Relaxed structures: P63/mmc MoS2(0001) on P42/mnm TiO2(101)

6 cells of MoS2(0001) on 2 of TiO2(101), with [1-100] along [10-1]; the film is strained by −0.7% and −3.7% in the plane and +1.7% along its normal. The learned potential PET-MAD placed the film on the substrate, for up to three pairs of terminations. DFT then relaxed up to 6 Å on each side of the interface, with the rest of the substrate held and the rest of the film rigid, and the same atoms of each slab alone.

The strained slab of P63/mmc MoS2(0001) alone (24 Mo and 48 S atoms), relaxed in r2SCAN+rVV10:
72
Lattice="0 5.4581 0 -9.175 0 0 0 0 35.84" pbc="T T F"
S -6.716 2.657 6.995
S -3.658 2.656 6.994
S -0.6 2.657 6.995
S -8.245 5.386 6.995
S -5.187 5.387 6.994
S -2.128 5.386 6.994
Mo -8.246 1.738 8.571
Mo -5.188 1.738 8.571
Mo -2.13 1.738 8.571
Mo -6.717 4.468 8.571
Mo -3.659 4.467 8.57
Mo -0.601 4.468 8.57
S -6.716 2.659 10.147
S -3.658 2.659 10.146
S -0.6 2.659 10.146
S -8.245 5.388 10.146
S -5.187 5.388 10.146
S -2.129 5.388 10.146
S -8.251 1.737 13.191
S -5.193 1.737 13.191
S -2.134 1.737 13.191
S -6.722 4.466 13.191
S -3.663 4.466 13.191
S -0.605 4.466 13.191
Mo -6.722 2.655 14.767
Mo -3.664 2.655 14.767
Mo -0.605 2.655 14.767
Mo -8.251 5.384 14.767
Mo -5.193 5.384 14.767
Mo -2.135 5.384 14.767
S -8.251 1.737 16.344
S -5.192 1.737 16.344
S -2.134 1.737 16.344
S -6.722 4.466 16.344
S -3.663 4.466 16.344
S -0.605 4.466 16.344
S -6.721 2.648 19.496
S -3.663 2.648 19.496
S -0.605 2.648 19.496
S -8.251 5.377 19.496
S -5.192 5.377 19.496
S -2.134 5.377 19.496
Mo -8.251 1.73 21.073
Mo -5.192 1.73 21.073
Mo -2.134 1.73 21.073
Mo -6.722 4.459 21.073
Mo -3.663 4.459 21.073
Mo -0.605 4.459 21.073
S -6.721 2.648 22.649
S -3.663 2.648 22.649
S -0.605 2.648 22.649
S -8.25 5.377 22.649
S -5.192 5.377 22.649
S -2.134 5.377 22.649
S -8.262 1.73 25.693
S -5.203 1.73 25.693
S -2.145 1.73 25.693
S -6.732 4.459 25.693
S -3.674 4.459 25.693
S -0.616 4.459 25.693
Mo -6.733 2.647 27.27
Mo -3.674 2.647 27.27
Mo -0.616 2.647 27.27
Mo -8.262 5.376 27.27
Mo -5.204 5.376 27.27
Mo -2.145 5.376 27.27
S -8.261 1.731 28.846
S -5.202 1.731 28.846
S -2.144 1.731 28.846
S -6.731 4.46 28.846
S -3.673 4.46 28.846
S -0.615 4.46 28.846
